Relaxed structures from a DFT study of the aqueous equilibrium [TiO(OH)4]²⁻ + H4SiO4 ⇌ [Ti(H3SiO4)(OH)5]²⁻; ligand, in any protonation state: silicate

They can include metastable forms and fragments. Learned potentials proposed many of the starting structures.

A dissolved species (6 H, 8 O, 1 Si and 1 Ti atoms, charge -2, singlet), relaxed in B3LYP-D4 in a continuum of water:
16
pbc="F F F"
Ti -0.521 0.876 -1.125
O 0.028 -0.369 2.242
Si 1.306 -0.381 1.187
O 1.431 -1.816 0.377
O 2.689 -0.317 2.084
O 1.078 0.796 0.118
O -0.157 2.296 -1.965
O -2.202 0.431 -2.021
O 0.27 -0.809 -1.851
O -1.529 1.096 0.585
H -0.711 0.14 1.809
H 1.031 -1.681 -0.526
H 2.714 0.325 2.809
H -2.644 -0.375 -1.715
H -0.295 -1.265 -2.489
H -2.49 1.055 0.482

A dissolved species (4 H, 7 O, 1 Si and 1 Ti atoms, charge -2, singlet), relaxed in B3LYP-D4 in a continuum of water:
13
pbc="F F F"
Ti -1.285 -0.561 0.411
O 0.563 -0.725 0.191
Si 1.731 0.147 -0.584
O 0.896 1.216 -1.579
O 2.826 -0.655 -1.381
O 2.381 1.07 0.67
O -1.742 0.768 -0.522
O -2.14 -2.138 -0.166
O -1.681 -0.277 2.232
H -0.053 1.276 -1.333
H 3.244 1.463 0.473
H -2.7 -2.152 -0.955
H -2.039 0.567 2.543

A dissolved species (8 H, 9 O, 1 Si and 1 Ti atoms, charge -2, singlet), relaxed in B3LYP-D4 in a continuum of water:
19
pbc="F F F"
Ti 0.669 0.869 0.057
O -0.812 -0.122 0.918
Si -1.409 -1.556 0.486
O -0.231 -2.7 0.626
O -2.632 -2.132 1.432
O -1.985 -1.443 -1.058
O 1.633 -0.893 0.228
O 2.099 1.467 -1.14
O 1.575 1.489 1.647
O -0.288 2.585 0.191
O -0.287 0.488 -1.659
H 0.637 -2.219 0.479
H -3.5 -1.714 1.335
H 1.368 2.404 1.889
H 2.455 -0.933 -0.28
H -1.443 -0.739 -1.519
H 0.208 0.705 -2.46
H 2.875 1.765 -0.645
H -0.93 2.681 -0.526

A dissolved species (6 H, 8 O, 1 Si and 1 Ti atoms, charge -2, singlet), relaxed in B3LYP-D4 in a continuum of water:
16
pbc="F F F"
Ti 0.746 0.983 -0.711
O -0.066 0.726 1.045
Si -0.933 -0.597 1.472
O -0.017 -1.902 1.351
O -2.272 -0.574 0.467
O -1.625 -0.432 2.981
O 1.56 2.447 -0.582
O 1.368 0.231 -2.402
O -1.068 1.242 -1.398
O 1.822 -0.788 -0.002
H -2.087 0.01 -0.304
H -1.09 -0.763 3.717
H 1.539 0.882 -3.098
H 2.135 -1.34 -0.735
H -1.151 1.229 -2.362
H 1.139 -1.355 0.561

A dissolved species (6 H, 8 O, 1 Si and 1 Ti atoms, charge -2, singlet), relaxed in B3LYP-D4 in a continuum of water:
16
pbc="F F F"
Ti -0.596 -0.558 1.181
O -0.354 1.653 -1.694
Si 0.25 0.121 -1.833
O 1.855 0.044 -1.43
O -0.559 -0.843 -0.834
O 0.131 -0.202 -3.447
O -1.583 -1.848 1.636
O -1.545 1.126 0.672
O -0.212 0.267 2.919
O 1.351 -0.971 1.023
H 0.646 -0.948 -3.786
H -1.649 1.738 1.415
H -0.855 1.695 -0.833
H -0.632 -0.166 3.675
H 1.911 -0.317 -0.501
H 1.841 -0.791 1.838

A dissolved species (6 H, 8 O, 1 Si and 1 Ti atoms, charge -2, singlet), relaxed in B3LYP-D4 in a continuum of water:
16
pbc="F F F"
Ti 0.807 0.983 -0.4
O 0.233 -0.848 -0.549
Si -1.115 -1.49 0.133
O -1.002 -1.479 1.723
O -1.439 -2.998 -0.503
O -2.412 -0.616 -0.474
O -0.61 1.894 -0.333
O 0.791 0.36 1.797
O 1.428 1.167 -2.208
O 2.383 1.903 0.288
H -2.18 0.329 -0.543
H -1.05 -3.741 -0.019
H 0.575 1.077 2.41
H 2.776 2.53 -0.337
H 0.754 1.292 -2.891
H 0.062 -0.363 1.903

A dissolved species (6 H, 8 O, 1 Si and 1 Ti atoms, charge -2, singlet), relaxed in B3LYP-D4 in a continuum of water:
16
pbc="F F F"
Ti -0.379 -0.643 1.273
O -0.276 1.874 -1.272
Si 0.015 0.312 -1.745
O 1.631 -0.042 -1.714
O -0.741 -0.678 -0.733
O -0.47 0.291 -3.321
O -1.394 -1.882 1.801
O -1.308 1.108 1.279
O 0.58 -0.06 2.891
O 1.443 -1.241 0.682
H -0.171 -0.451 -3.866
H -0.632 1.87 -0.351
H -2.201 1.067 0.905
H -0.002 0.18 3.627
H 1.805 -0.511 -0.849
H 2.098 -1.194 1.393

A dissolved species (6 H, 8 O, 1 Si and 1 Ti atoms, charge -2, singlet), relaxed in B3LYP-D4 in a continuum of water:
16
pbc="F F F"
Ti -0.719 0.986 0.942
O 0.531 0.465 -0.516
Si 1.29 -0.831 -1.064
O 0.717 -1.315 -2.546
O 1.184 -2.05 0.03
O 2.91 -0.621 -1.329
O -0.111 -0.723 1.825
O -1.925 1.736 -0.424
O 0.066 2.287 1.683
O -2.356 0.653 1.996
H 0.672 -1.7 0.832
H -0.246 -1.332 -2.647
H 3.168 -0.02 -2.043
H -1.452 2.159 -1.154
H -0.731 -1.07 2.481
H -2.997 1.376 1.935

A dissolved species (4 H, 7 O, 1 Si and 1 Ti atoms, charge -2, singlet), relaxed in B3LYP-D4 in a continuum of water:
13
pbc="F F F"
Ti -0.799 -0.469 -1.087
O 0.62 -0.635 0.114
Si 1.401 0.392 1.154
O 0.835 1.92 0.763
O 2.971 0.266 1.169
O 0.719 0.138 2.677
O -2.266 -1.487 -0.484
O -1.177 1.177 -1.115
O -0.275 -1.088 -2.788
H 1.163 -0.541 3.204
H -3.082 -1.064 -0.18
H 0.093 1.883 0.12
H -0.203 -0.491 -3.546

A dissolved species (8 H, 9 O, 1 Si and 1 Ti atoms, charge -2, singlet), relaxed in B3LYP-D4 in a continuum of water:
19
pbc="F F F"
Ti 1.03 -0.146 -0.51
O 0.162 -0.55 1.138
Si -1.279 -0.058 1.764
O -2.483 -0.529 0.832
O -1.139 1.596 1.94
O -1.434 -0.564 3.347
O 1.098 -1.943 -1.198
O 0.537 1.741 -0.16
O -1.151 -0.348 -1.365
O 2.765 -0.196 0.204
O 1.451 0.568 -2.283
H -1.875 -1.416 3.469
H -0.559 1.914 1.2
H 3.497 -0.081 -0.421
H 1.667 -0.137 -2.91
H 0.346 -2.201 -1.749
H -1.778 -0.437 -0.553
H -1.415 0.472 -1.808
H 0.56 2.315 -0.938

A dissolved species (4 H, 7 O, 1 Si and 1 Ti atoms, charge -2, singlet), relaxed in B3LYP-D4 in a continuum of water:
13
pbc="F F F"
Ti 0.32 -0.831 -1.752
O -0.83 1.809 1.365
Si -0.415 0.217 1.18
O -0.836 -0.218 -0.308
O 1.19 -0.023 1.42
O -1.153 -0.655 2.377
O 1.884 -0.954 -0.964
O 0.33 0.471 -3.166
O -0.226 -2.346 -2.383
H 1.612 -0.377 0.57
H -2.108 -0.534 2.489
H 0.921 1.231 -3.06
H -0.689 2.211 2.234

A dissolved species (6 H, 8 O, 1 Si and 1 Ti atoms, charge -2, singlet), relaxed in B3LYP-D4 in a continuum of water:
16
pbc="F F F"
Ti 0.964 -0.597 -0.817
O -0.976 -0.548 -0.14
Si -1.378 0.313 1.153
O -0.419 -0.131 2.43
O -2.901 0.104 1.75
O -1.198 1.92 0.795
O 0.453 -2.249 -1.728
O 0.643 1.364 -1.06
O 1.695 -0.841 0.699
O 2.473 -0.503 -2.05
H -0.501 1.971 0.081
H -3.628 0.521 1.266
H 0.445 -0.446 2.069
H 3.294 -0.132 -1.697
H 1.427 1.866 -1.326
H -0.392 -2.611 -1.425

A dissolved species (8 H, 9 O, 1 Si and 1 Ti atoms, charge -2, singlet), relaxed in B3LYP-D4 in a continuum of water:
19
pbc="F F F"
Ti 0.507 -0.867 -0.46
O -0.354 0.881 -0.8
Si -1.262 1.736 0.22
O -2.571 0.836 0.661
O -1.925 3.111 -0.406
O -0.341 2.169 1.52
O -1.277 -1.433 0.225
O 1.167 0.051 1.225
O 1.091 -2.565 0.325
O 0.077 -1.535 -2.232
O 2.256 -0.493 -1.25
H -2.298 -0.124 0.592
H -1.332 3.863 -0.548
H 0.342 1.439 1.625
H -1.29 -2.276 0.698
H 1.53 -0.568 1.873
H 2.043 -2.702 0.214
H 0.788 -1.439 -2.882
H 2.846 -0.083 -0.601

A dissolved species (4 H, 7 O, 1 Si and 1 Ti atoms, charge -2, singlet), relaxed in B3LYP-D4 in a continuum of water:
13
pbc="F F F"
Ti -0.308 -0.942 -1.506
O -0.755 1.653 0.724
Si 0.582 0.84 0.978
O 0.834 -0.347 -0.134
O 0.647 0.15 2.507
O 1.995 1.732 0.921
O -1.449 0.538 -1.686
O -1.278 -2.459 -0.928
O 0.513 -1.257 -2.949
H -0.2 -0.181 2.838
H 2.018 2.512 1.494
H -1.357 1.047 -0.83
H -1.241 -3.286 -1.429

A dissolved species (6 H, 8 O, 1 Si and 1 Ti atoms, charge -2, singlet), relaxed in B3LYP-D4 in a continuum of water:
16
pbc="F F F"
Ti 0.259 -0.587 -1.028
O 0.152 1.096 -0.113
Si 0.147 1.354 1.517
O 1.413 0.701 2.211
O 0.069 2.987 1.859
O -1.335 0.736 2.013
O 0.636 0.268 -2.671
O -1.491 -0.942 -0.31
O 1.647 -1.114 0.11
O 0.25 -2.291 -1.946
H -1.639 0.064 1.365
H -0.722 3.444 1.537
H -1.872 -1.804 -0.535
H 1.726 -0.515 0.904
H 0.064 -3.103 -1.454
H 0.694 -0.294 -3.459

A dissolved species (4 H, 7 O, 1 Si and 1 Ti atoms, charge -2, singlet), relaxed in B3LYP-D4 in a continuum of water:
13
pbc="F F F"
Ti 0.567 -0.447 -0.495
O -1.151 -0.321 0.428
Si -0.68 0.885 1.474
O 0.854 0.935 0.827
O -1.465 2.294 0.978
O -0.838 0.655 3.025
O 1.956 -1.538 0.136
O -0.251 -1.774 -1.591
O 1.072 0.67 -1.921
H -1.895 2.773 1.7
H 2.04 -2.413 -0.271
H -1.18 -2.018 -1.478
H 0.972 0.3 -2.812

A dissolved species (2 H, 6 O, 1 Si and 1 Ti atoms, charge -2, singlet), relaxed in B3LYP-D4 in a continuum of water:
10
pbc="F F F"
Ti 0.684 0.721 0.898
O -2.749 -0.717 -0.193
Si -1.204 -0.53 -0.413
O -0.599 1.038 -0.477
O -0.658 -1.302 -1.804
O -0.16 -0.989 0.823
O 2.474 0.755 0.322
O 0.396 1.572 2.326
H -1.349 -1.78 -2.284
H 3.167 1.233 0.801

A dissolved species (4 H, 7 O, 1 Si and 1 Ti atoms, charge -2, singlet), relaxed in B3LYP-D4 in a continuum of water:
13
pbc="F F F"
Ti 0.223 -0.592 -0.553
O -1.002 0.861 -0.416
Si -0.305 1.558 0.944
O 0.872 0.396 1.025
O -1.352 1.272 2.233
O 0.102 3.076 0.846
O 1.938 -0.561 -1.34
O -0.6 -1.092 -2.208
O -0.145 -2.155 0.411
H -1.663 2.077 2.669
H 2.631 -0.174 -0.784
H -0.165 -1.773 -2.743
H -0.535 -2.892 -0.083

A dissolved species (4 H, 7 O, 1 Si and 1 Ti atoms, charge -2, singlet), relaxed in B3LYP-D4 in a continuum of water:
13
pbc="F F F"
Ti 0.092 0.296 0.792
O 1.127 -0.348 -0.755
Si -0.157 -1.126 -1.457
O -1.201 -0.671 -0.225
O -0.6 -0.225 -2.811
O -0.041 -2.66 -1.795
O -1.31 0.901 1.947
O 1.098 -0.656 2.049
O 0.694 2.063 0.507
H -0.771 -0.763 -3.597
H -1.11 1.612 2.574
H 0.833 -0.574 2.978
H 1.345 2.152 -0.206

A dissolved species (6 H, 8 O, 1 Si and 1 Ti atoms, charge -2, singlet), relaxed in B3LYP-D4 in a continuum of water:
16
pbc="F F F"
Ti 1 -0.317 -1.029
O -0.405 -0.717 0.369
Si -1.403 0.243 1.162
O -2.963 -0.222 0.866
O -1.286 0.161 2.815
O -1.156 1.812 0.711
O 2.43 -0.621 -2.353
O 2.337 -0.721 0.348
O 0.724 1.369 -1.135
O -0.128 -1.372 -2.236
H -3.665 0.223 1.362
H -0.481 0.527 3.211
H -0.467 1.837 -0.015
H 3.23 -0.099 -2.197
H 1.977 -0.624 1.241
H 0.254 -1.48 -3.119

A dissolved species (8 H, 9 O, 1 Si and 1 Ti atoms, charge -2, singlet), relaxed in B3LYP-D4 in a continuum of water:
19
pbc="F F F"
Ti -0.09 1.193 0.022
O -0.651 -0.264 -1.076
Si -0.337 -1.876 -0.996
O -0.866 -2.485 0.379
O 1.309 -2.018 -1.234
O -0.952 -2.656 -2.34
O -0.5 -0.333 1.756
O 0.061 2.394 -1.415
O -1.853 1.756 0.541
O 1.71 0.342 -0.036
O 0.641 2.336 1.416
H -1.852 -2.997 -2.243
H 1.592 2.303 1.587
H 1.713 -1.212 -0.813
H 0.281 3.31 -1.19
H 0.301 -0.452 2.287
H -0.667 -1.243 1.303
H 2.339 0.515 0.677
H -2.178 1.389 1.375

A dissolved species (6 H, 8 O, 1 Si and 1 Ti atoms, charge -2, singlet), relaxed in B3LYP-D4 in a continuum of water:
16
pbc="F F F"
Ti 0.429 -0.233 -1.059
O -0.039 1.059 0.15
Si -0.521 1.345 1.72
O 0.136 2.615 2.377
O -2.202 1.432 1.686
O -0.234 -0.099 2.499
O 2.276 -0.476 -1.449
O -0.878 -1.382 -1.84
O 0.593 -1.537 0.411
O 0.263 0.898 -2.591
H -2.552 2.329 1.591
H 2.718 -1.067 -0.823
H -1.101 -2.151 -1.295
H 0.07 -0.793 1.854
H 0.679 -2.487 0.256
H 0.363 0.548 -3.488

A dissolved species (4 H, 7 O, 1 Si and 1 Ti atoms, charge -2, singlet), relaxed in B3LYP-D4 in a continuum of water:
13
pbc="F F F"
Ti -1.547 1.029 -0.381
O 0.216 0.688 0.378
Si 1.183 -0.566 0.1
O 0.491 -1.602 -0.967
O 2.619 0.033 -0.464
O 1.497 -1.491 1.436
O -1.724 -0.282 -1.541
O -1.599 2.582 -1.133
O -2.88 0.86 0.992
H -0.391 -1.217 -1.292
H 2.059 -1.101 2.122
H 3.336 -0.601 -0.616
H -3.26 1.668 1.366

A dissolved species with 12 outer waters (30 H, 20 O, 1 Si and 1 Ti atoms, charge -2, singlet), relaxed in B3LYP-D4 in a continuum of water:
52
pbc="F F F"
Ti -0.333 -0.2 0.281
O 0.704 -0.684 -1.269
Si 1.205 -1.991 -2.051
O 0.146 -2.451 -3.227
O 1.362 -3.209 -0.938
O 2.659 -1.749 -2.78
O 0.305 -1.874 1.093
O -1.67 0.534 -0.998
O 0.572 1.127 0.899
O -1.894 -0.399 1.496
H 1.004 -2.859 -0.061
H -0.797 -2.241 -3.007
H 2.814 -0.792 -2.968
H -1.212 1.026 -1.706
H -0.324 -2.34 1.672
H -2.661 0.151 1.265
O 3 1.565 -0.322
H 3.023 2.547 -0.307
H 2.136 1.347 0.113
O -2.354 -1.688 -2.399
H -2.972 -1.427 -3.097
H -2.163 -0.851 -1.89
O -2.058 -2.831 2.639
H -1.787 -2.64 3.562
H -2.143 -1.933 2.224
O 2.662 1.02 -2.951
H 2.824 1.223 -1.987
H 3.311 1.547 -3.439
O 2.636 4.36 -0.309
H 2.88 4.779 -1.148
H 1.675 4.127 -0.408
O -1.254 0.449 4
H -1.486 0.159 3.076
H -0.392 0.913 3.897
O 1.176 1.71 3.409
H 1.131 2.673 3.499
H 0.983 1.53 2.443
O -0.049 -5.531 -1.401
H 0.464 -4.706 -1.226
H 0.039 -6.048 -0.587
O -3.753 1.637 0.187
H -2.961 1.304 -0.329
H -3.442 2.446 0.62
O 0.076 3.441 -0.484
H 0.209 2.639 0.083
H 0.024 3.057 -1.387
O 0.024 2.018 -2.915
H 0.939 1.664 -3.017
H -0.176 2.465 -3.751
O -1.14 -1.98 5.186
H -1.81 -1.987 5.885
H -1.15 -1.051 4.828

A dissolved species with 12 outer waters (30 H, 20 O, 1 Si and 1 Ti atoms, charge -2, singlet), relaxed in B3LYP-D4 in a continuum of water:
52
pbc="F F F"
Ti -0.588 0.031 0.948
O 0.393 -0.74 -0.574
Si 0.813 -2.211 -1.091
O -0.233 -2.745 -2.252
O 0.826 -3.249 0.182
O 2.295 -2.198 -1.809
O 0.2 -1.453 1.986
O -2.037 0.532 -0.284
O 0.301 1.46 1.285
O -2 -0.089 2.328
H 0.606 -2.728 1.014
H -1.173 -2.472 -2.069
H 2.75 -1.314 -1.851
H -1.785 1.209 -0.948
H -0.253 -1.654 2.816
H -2.759 0.495 2.155
O 0.757 0.954 -2.669
H 1.733 0.991 -2.658
H 0.556 0.385 -1.881
O 2.887 1.488 0.496
H 3.126 2.426 0.472
H 1.928 1.475 0.764
O -2.673 -1.75 -1.598
H -3.225 -1.519 -2.359
H -2.471 -0.883 -1.145
O -1.271 2.705 -2.016
H -0.964 3.205 -1.224
H -0.475 2.217 -2.322
O 3.39 0.27 -1.872
H 3.251 0.718 -0.994
H 4.333 0.363 -2.073
O -0.425 3.867 0.372
H 0.387 4.389 0.286
H -0.13 2.989 0.739
O 1.037 2.173 3.774
H 0.816 3.112 3.864
H 0.773 1.938 2.843
O -4.143 1.501 1.018
H -3.384 1.184 0.45
H -3.985 2.45 1.134
O -1.008 0.483 4.798
H -1.401 0.25 3.917
H -0.278 1.093 4.559
O 4.224 -4.001 -0.977
H 3.539 -3.365 -1.288
H 4.814 -4.114 -1.736
O -3.021 -2.585 2.412
H -3.724 -2.563 3.076
H -2.657 -1.658 2.398
O 0.065 -1.048 -4.539
H -0.043 -1.749 -3.863
H 0.308 -0.265 -3.996

A dissolved species with 12 outer waters (32 H, 21 O, 1 Si and 1 Ti atoms, charge -2, singlet), relaxed in B3LYP-D4 in a continuum of water:
55
pbc="F F F"
Ti 0.536 0.389 -0.18
O -0.833 -0.636 0.728
Si -1.569 -2.07 0.528
O -0.843 -3.216 1.461
O -3.126 -2.083 1.029
O -1.498 -2.465 -1.067
O 1.837 -0.981 0.1
O 1.708 1.462 -1.377
O 1.32 1.314 1.385
O -0.808 1.879 -0.266
O -0.069 -0.424 -1.922
H 0.045 -2.954 1.846
H -3.762 -1.502 0.532
H 0.897 2.169 1.55
H 2.789 -0.827 -0.077
H -0.948 -1.784 -1.556
H 0.683 -0.646 -2.49
H 2.261 2.083 -0.88
H -0.49 2.614 -0.811
O 3.44 0.16 -2.906
H 2.754 0.674 -2.388
H 3.834 0.802 -3.514
O -1.671 3.007 1.996
H -2.537 3.397 1.807
H -1.371 2.605 1.13
O -4.785 -0.471 -0.341
H -4.207 0.259 -0.702
H -5.416 -0.027 0.246
O 3.953 1.756 1.174
H 4.339 1.707 2.06
H 2.976 1.588 1.302
O -0.671 -5.813 0.56
H -0.937 -6.369 1.306
H -0.739 -4.89 0.901
O 0.408 2.761 -3.412
H 0.89 2.304 -2.678
H -0.346 2.168 -3.601
O 1.51 -2.363 2.363
H 1.713 -1.883 1.511
H 1.308 -1.622 2.981
O -3.222 1.461 -1.348
H -2.359 1.603 -0.867
H -2.915 1.206 -2.245
O -1.739 0.458 3.118
H -1.456 0.041 2.271
H -1.783 1.41 2.874
O -1.704 0.811 -3.59
H -1.102 0.29 -2.975
H -1.876 0.23 -4.344
O 0.98 0.017 3.752
H 1.21 0.494 2.912
H 0.004 0.119 3.768
O 4.591 -0.425 -0.424
H 4.342 -0.177 -1.342
H 4.457 0.392 0.112

A dissolved species with 12 outer waters (32 H, 21 O, 1 Si and 1 Ti atoms, charge -2, singlet), relaxed in B3LYP-D4 in a continuum of water:
55
pbc="F F F"
Ti 0.48 0.056 0.156
O -0.901 -0.833 1.142
Si -1.46 -2.331 0.936
O -0.253 -3.413 1.22
O -2.671 -2.703 1.975
O -2.01 -2.444 -0.622
O 1.537 -1.544 0.379
O 1.914 0.821 -1.024
O 1.285 0.902 1.733
O -0.64 1.709 0.002
O -0.391 -0.565 -1.554
H 0.594 -2.965 0.957
H -3.395 -2.018 1.974
H 1.072 1.846 1.849
H 2.316 -1.724 -0.185
H -1.482 -1.787 -1.172
H 0.247 -0.834 -2.234
H 2.761 0.883 -0.546
H -1.033 1.847 -0.879
O 0.381 3.719 1.369
H 1.145 4.06 0.88
H -0.036 3.043 0.757
O -1.814 1.412 -2.691
H -1.176 1.84 -3.302
H -1.323 0.62 -2.342
O 3.709 -2.226 -1.388
H 4.508 -1.731 -1.153
H 3.299 -1.708 -2.123
O -1.593 -1.828 4.569
H -1.966 -2.162 3.732
H -0.782 -1.334 4.309
O -4.398 -0.637 1.847
H -4.885 -0.485 2.671
H -3.833 0.17 1.73
O 0.194 2.596 -4.281
H -0.052 3.409 -4.747
H 0.72 2.898 -3.495
O 1.569 3.248 -2.018
H 0.939 3.7 -1.437
H 1.679 2.336 -1.611
O -2.05 -4.879 -1.902
H -2.932 -4.952 -2.295
H -2.052 -4.001 -1.451
O -2.841 1.6 1.551
H -2.022 1.61 0.975
H -3.345 2.382 1.283
O 3.934 0.917 1.163
H 2.991 0.928 1.477
H 4.267 1.808 1.346
O 0.791 -0.48 3.989
H 0.958 0.049 3.16
H 1.071 0.094 4.716
O 2.239 -0.693 -3.132
H 2.15 -0.028 -2.379
H 2.59 -0.198 -3.886
